Relaxed point defects in Rb4SnO3 (Pbca)

Each is one defect in a periodic cell, named by the atoms that it adds and removes. Nearby atoms may have rearranged, and its site needn't be the most stable one. Unless it was free, the lattice is the bulk crystal's, which may come from another functional.

K in place of one Sn atom (KO48Rb64Sn15, charge -1), relaxed in r2SCAN+rVV10:
128
Lattice="13.3274 0 0 6.6637 -11.544 0 0 0 -19.7966" pbc="T T T"
Rb 8.224 -10.761 -19.081
Rb 14.89 -10.917 -19.045
Rb 8.544 -5.09 -19.019
Rb 15.134 -5.103 -19.033
Rb 18.113 -9.265 -18.797
Rb 11.441 -9.366 -18.732
Rb 11.888 -3.609 -18.726
Rb 5.22 -3.473 -18.641
O 7.011 -7.471 -18.422
O 13.68 -7.552 -18.308
O 9.697 -1.772 -18.334
O 2.973 -1.683 -18.317
O 4.269 -6.048 -17.867
O 12.409 -0.233 -17.873
O 10.954 -6.061 -17.79
O 5.737 -0.277 -17.801
Sn 5.976 -6.586 -16.885
Sn 10.732 -0.801 -16.852
Sn 12.651 -6.607 -16.799
Sn 4.022 -0.781 -16.808
O 16.402 -10.555 -16.682
O 9.744 -10.505 -16.661
O 13.614 -4.793 -16.658
Rb 9.187 -7.777 -16.603
Rb 15.897 -7.803 -16.586
O 6.957 -4.793 -16.649
Rb 7.489 -2.019 -16.583
Rb 14.116 -2.015 -16.611
Rb 6.867 -10.204 -15.819
Rb 13.534 -10.192 -15.807
Rb 3.139 -4.433 -15.818
Rb 9.821 -4.43 -15.786
Rb 10.189 -10.199 -13.914
Rb 16.855 -10.224 -13.928
Rb 6.471 -4.457 -13.929
Rb 13.148 -4.435 -13.913
Rb 5.85 -7.803 -13.128
Rb 12.518 -7.803 -13.096
Rb 4.152 -2.023 -13.117
Rb 10.815 -2.033 -13.109
O 13.099 -10.55 -12.999
O 6.428 -10.55 -13.015
O 3.563 -4.778 -13.029
O 10.239 -4.784 -12.986
Sn 0.721 -0.818 -12.851
Sn 9.286 -6.598 -12.823
Sn 15.94 -6.593 -12.85
Sn 7.383 -0.822 -12.837
O 7.572 -6.068 -11.832
O 14.239 -6.052 -11.839
O 2.425 -0.285 -11.843
O 9.092 -0.29 -11.838
O 10.314 -7.505 -11.281
O 16.978 -7.491 -11.315
O 6.349 -1.725 -11.301
O 13.015 -1.73 -11.317
Rb 8.108 -9.344 -10.995
Rb 14.791 -9.344 -10.985
Rb 8.54 -3.579 -10.987
Rb 15.215 -3.558 -11.007
Rb 18.22 -10.87 -10.676
Rb 11.553 -10.839 -10.667
Rb 5.109 -5.069 -10.697
Rb 11.768 -5.102 -10.653
Rb 8.216 -6.503 -9.105
Rb 14.869 -6.462 -9.126
Rb 1.784 -0.699 -9.128
Rb 8.435 -0.713 -9.124
Rb 4.795 -7.987 -8.834
Rb 11.442 -8.002 -8.756
Rb 5.186 -2.202 -8.814
Rb 11.876 -2.242 -8.804
O 6.977 -9.85 -8.497
O 13.654 -9.849 -8.477
O 9.654 -4.057 -8.459
O 3.004 -4.043 -8.501
O 17.557 -11.295 -7.985
O 10.907 -11.247 -7.952
O 5.765 -5.472 -8.009
O 12.392 -5.492 -7.916
Sn 19.265 -10.776 -6.973
Sn 4.064 -4.962 -6.984
Sn 12.622 -10.758 -6.937
O 16.442 -6.773 -6.85
Sn 10.687 -4.96 -6.914
O 6.877 -1.052 -6.789
O 13.56 -1.044 -6.82
Rb 15.864 -9.521 -6.679
O 9.735 -6.762 -6.749
Rb 7.467 -3.789 -6.71
Rb 14.152 -3.773 -6.667
Rb 9.176 -9.512 -6.646
Rb 6.744 -7.252 -5.911
Rb 3.137 -1.337 -5.901
Rb 9.787 -1.329 -5.872
Rb 13.542 -7.115 -5.841
Rb 16.797 -7.179 -4.012
Rb 13.166 -1.358 -4.012
Rb 10.207 -7.078 -3.89
Rb 6.359 -1.328 -3.89
O 6.108 -6.993 -3.347
Rb 4.103 -3.764 -3.284
Rb 5.754 -9.644 -3.205
Rb 12.471 -9.523 -3.176
O 3.56 -0.926 -3.201
O 13.153 -6.791 -3.104
K 7.365 -4.807 -3.115
Rb 10.952 -3.763 -3.095
O 10.157 -1.071 -3.133
Sn 9.217 -10.701 -2.954
Sn 15.886 -10.791 -2.939
Sn 14.112 -4.981 -2.915
O 7.565 -11.348 -1.933
O 14.177 -11.267 -1.94
O 15.799 -5.532 -1.922
O 9.413 -5.454 -1.802
O 16.904 -9.959 -1.37
O 10.238 -9.758 -1.44
O 13.141 -4.06 -1.358
O 6.001 -3.346 -1.449
Rb 8.03 -7.825 -1.274
Rb 14.841 -8.011 -1.062
Rb 8.509 -2.297 -1.075
Rb 2.015 -2.222 -1.08
Rb 5.054 -6.137 -0.884
Rb 11.75 -0.755 -0.769
Rb 5.093 -0.732 -0.768
Rb 11.667 -6.539 -0.715

K in place of one Sn atom (KO48Rb64Sn15, charge +1), relaxed in r2SCAN+rVV10:
128
Lattice="13.3274 0 0 6.6637 -11.544 0 0 0 -19.7966" pbc="T T T"
Rb 8.429 -5.099 -19.098
Rb 14.806 -10.848 -18.952
Rb 15.141 -5.063 -19.02
Rb 8.178 -10.986 -18.943
Rb 18.103 -9.272 -18.776
Rb 11.421 -9.438 -18.684
Rb 11.897 -3.543 -18.679
Rb 5.2 -3.457 -18.616
O 6.983 -7.462 -18.397
O 13.612 -7.516 -18.428
O 9.667 -1.703 -18.36
O 2.945 -1.766 -18.281
O 10.874 -6.054 -17.936
O 4.27 -6.049 -17.947
O 12.403 -0.26 -17.855
O 5.716 -0.333 -17.801
Sn 5.943 -6.564 -16.879
Sn 12.57 -6.608 -16.899
Sn 4.008 -0.83 -16.78
Sn 10.699 -0.772 -16.847
O 9.727 -10.55 -16.655
O 16.415 -10.497 -16.705
O 6.974 -4.79 -16.727
O 13.541 -4.811 -16.693
Rb 9.17 -7.787 -16.574
Rb 15.835 -7.763 -16.606
Rb 7.489 -2.028 -16.545
Rb 14.085 -2.043 -16.512
Rb 6.826 -10.198 -15.762
Rb 3.128 -4.452 -15.787
Rb 9.831 -4.437 -15.8
Rb 13.491 -10.211 -15.75
Rb 6.459 -4.442 -13.95
Rb 10.165 -10.202 -13.894
Rb 16.828 -10.195 -13.917
Rb 13.131 -4.459 -13.911
Rb 5.834 -7.792 -13.119
Rb 12.501 -7.778 -13.109
Rb 4.153 -2.018 -13.087
Rb 10.823 -2.008 -13.116
O 6.417 -10.561 -12.995
O 13.088 -10.53 -12.997
O 3.565 -4.764 -12.995
O 10.254 -4.783 -13.027
Sn 9.272 -6.582 -12.864
Sn 15.932 -6.572 -12.826
Sn 0.716 -0.829 -12.819
Sn 7.376 -0.801 -12.826
O 7.563 -6.026 -11.879
O 14.233 -6.036 -11.81
O 2.419 -0.284 -11.819
O 9.088 -0.266 -11.838
O 10.284 -7.487 -11.313
O 16.969 -7.477 -11.298
O 6.358 -1.701 -11.28
O 13.019 -1.734 -11.276
Rb 8.088 -9.345 -10.999
Rb 14.766 -9.312 -10.987
Rb 8.564 -3.544 -11.037
Rb 15.233 -3.558 -10.948
Rb 18.2 -10.869 -10.674
Rb 11.539 -10.83 -10.679
Rb 5.126 -5.092 -10.671
Rb 11.764 -5.064 -10.669
Rb 8.23 -6.492 -9.211
Rb 14.887 -6.437 -9.1
Rb 1.727 -0.671 -9.128
Rb 8.412 -0.675 -9.147
Rb 4.74 -8.024 -8.807
Rb 11.432 -7.976 -8.831
Rb 5.138 -2.182 -8.837
Rb 11.873 -2.212 -8.784
O 13.625 -9.807 -8.464
O 9.661 -4.042 -8.502
O 6.972 -9.787 -8.436
O 3.043 -4.036 -8.335
O 10.894 -11.264 -7.966
O 17.572 -11.253 -7.947
O 5.766 -5.568 -7.944
O 12.373 -5.467 -7.913
Sn 10.645 -4.965 -6.951
Sn 12.587 -10.733 -6.949
Sn 19.259 -10.719 -6.92
Sn 4.103 -5.024 -6.884
Rb 7.465 -3.704 -6.898
O 9.698 -6.779 -6.832
O 6.87 -1.013 -6.775
O 13.555 -0.986 -6.754
Rb 9.188 -9.569 -6.7
Rb 15.824 -9.544 -6.702
O 16.39 -6.78 -6.738
Rb 14.121 -3.761 -6.638
Rb 6.955 -7.159 -5.958
Rb 13.431 -7.14 -5.928
Rb 3.101 -1.365 -5.923
Rb 9.799 -1.323 -5.905
Rb 10.229 -7.3 -4.115
Rb 16.502 -7.239 -4.008
Rb 13.088 -1.29 -3.979
Rb 6.315 -1.144 -3.956
K 7.288 -4.33 -3.418
Rb 6.016 -9.294 -3.161
Rb 4.015 -3.671 -3.224
O 3.48 -1.019 -3.151
Rb 12.578 -9.479 -3.136
O 13.239 -6.82 -3.122
Rb 10.773 -3.914 -3.077
O 10.132 -1.185 -3.091
Sn 15.996 -10.816 -3.003
Sn 9.281 -10.732 -2.963
O 7.715 -6.766 -3.044
Sn 14.066 -4.961 -2.914
O 8.783 -5.962 -2.29
O 7.56 -11.191 -1.923
O 14.31 -11.18 -1.908
O 15.785 -5.493 -1.929
O 17.108 -9.824 -1.582
O 10.393 -9.881 -1.452
O 6.064 -3.462 -1.452
O 12.969 -4.124 -1.387
Rb 1.862 -2.19 -1.062
Rb 14.951 -8.02 -1.016
Rb 8.44 -2.124 -0.996
Rb 5.22 -6.147 -0.865
Rb 8.324 -8.194 -0.837
Rb 5.097 -0.78 -0.769
Rb 11.731 -0.687 -0.765
Rb 11.696 -6.619 -0.748

K in place of one Sn atom (KO48Rb64Sn15, atomic moments summing to 0.5 μB), loosely relaxed in r2SCAN+rVV10:
128
Lattice="13.3274 0 0 6.6637 -11.544 0 0 0 -19.7966" pbc="T T T"
Rb 14.933 -10.909 -19.038
Rb 8.237 -10.704 -19.038
Rb 15.184 -5.079 -19.029
Rb 18.146 -9.296 -18.777
Rb 11.484 -9.309 -18.674
Rb 5.356 -3.588 -18.709
Rb 8.676 -5.109 -18.626
Rb 11.961 -3.553 -18.63
O 13.705 -7.487 -18.368
O 3.103 -1.751 -18.402
O 9.724 -1.781 -18.326
O 7.115 -7.597 -18.238
O 4.34 -6.093 -17.971
O 5.812 -0.287 -17.861
O 12.457 -0.283 -17.863
O 11.032 -6.069 -17.698
Sn 4.113 -0.832 -16.865
Sn 5.969 -6.618 -16.841
Sn 12.757 -6.595 -16.774
Sn 10.769 -0.817 -16.837
O 9.813 -10.572 -16.686
O 16.474 -10.552 -16.69
Rb 15.934 -7.815 -16.62
O 6.853 -4.769 -16.61
O 13.699 -4.771 -16.646
Rb 14.229 -1.986 -16.593
Rb 9.278 -7.833 -16.479
Rb 7.532 -2.019 -16.544
Rb 6.864 -10.185 -15.821
Rb 13.592 -10.21 -15.8
Rb 3.225 -4.468 -15.814
Rb 9.935 -4.407 -15.646
Rb 10.232 -10.234 -13.925
Rb 16.885 -10.212 -13.921
Rb 6.479 -4.446 -13.883
Rb 13.237 -4.4 -13.891
Rb 5.866 -7.797 -13.114
Rb 12.524 -7.79 -13.106
Rb 4.161 -2.02 -13.12
Rb 10.842 -2.017 -13.075
O 13.106 -10.557 -13.046
O 6.435 -10.542 -13.023
O 3.558 -4.769 -13.039
Sn 15.947 -6.592 -12.879
O 10.264 -4.781 -12.942
Sn 0.74 -0.801 -12.857
Sn 7.398 -0.823 -12.854
Sn 9.298 -6.593 -12.804
O 2.444 -0.262 -11.856
O 9.098 -0.274 -11.855
O 7.589 -6.072 -11.81
O 14.254 -6.064 -11.848
O 16.986 -7.502 -11.357
O 10.325 -7.517 -11.282
O 6.352 -1.705 -11.315
O 13.04 -1.706 -11.313
Rb 8.107 -9.329 -10.992
Rb 14.785 -9.319 -11.034
Rb 8.54 -3.569 -10.981
Rb 15.214 -3.561 -11.016
Rb 18.22 -10.861 -10.683
Rb 11.553 -10.766 -10.709
Rb 5.092 -5.072 -10.7
Rb 11.792 -5.112 -10.641
Rb 1.718 -0.67 -9.174
Rb 8.397 -0.659 -9.167
Rb 8.189 -6.497 -9.087
Rb 14.815 -6.484 -9.131
Rb 4.719 -7.998 -8.875
Rb 5.079 -2.127 -8.888
Rb 11.377 -7.957 -8.758
Rb 11.845 -2.244 -8.817
O 6.913 -9.819 -8.489
O 13.615 -9.75 -8.537
O 2.968 -4.061 -8.543
O 9.655 -4.081 -8.481
O 17.516 -11.318 -7.998
O 10.839 -11.157 -8.013
O 5.71 -5.498 -8.026
O 12.356 -5.485 -7.871
Sn 19.211 -10.787 -6.982
Sn 12.56 -10.655 -7.021
Sn 4.013 -4.965 -7.019
Sn 10.643 -4.937 -6.895
Rb 7.398 -3.669 -6.903
O 6.808 -0.94 -6.892
O 16.397 -6.781 -6.849
O 13.555 -1.029 -6.824
Rb 9.103 -9.485 -6.673
Rb 15.811 -9.533 -6.711
O 9.692 -6.746 -6.676
Rb 14.126 -3.754 -6.699
Rb 6.599 -7.319 -6.024
Rb 3.086 -1.242 -5.955
Rb 9.721 -1.304 -5.853
Rb 13.5 -7.086 -5.844
Rb 6.273 -1.033 -4.119
Rb 16.709 -7.207 -4.047
Rb 13.153 -1.333 -4.02
Rb 10.134 -7.099 -3.931
K 7.371 -5.052 -3.637
O 6.019 -7.105 -3.412
Rb 3.901 -3.689 -3.434
Rb 5.695 -9.71 -3.233
O 3.47 -0.924 -3.153
Rb 12.464 -9.456 -3.147
O 12.968 -6.727 -3.059
Rb 10.8 -3.708 -3.112
O 10.201 -1.024 -3.082
Sn 15.848 -10.786 -2.905
Sn 9.184 -10.652 -2.922
Sn 13.978 -4.943 -2.916
O 15.716 -5.461 -1.967
O 7.542 -11.272 -1.892
O 14.136 -11.295 -1.911
O 9.032 -5.152 -1.588
O 16.858 -9.902 -1.356
O 10.234 -9.697 -1.416
O 12.989 -4.035 -1.365
Rb 7.948 -7.757 -1.184
O 7.593 -4.949 -1.183
Rb 14.802 -7.967 -1.074
Rb 8.493 -2.308 -1.053
Rb 4.98 -6.297 -1.001
Rb 1.856 -2.175 -1.045
Rb 4.997 -0.581 -0.764
Rb 11.546 -6.437 -0.653
Rb 11.744 -0.721 -0.747
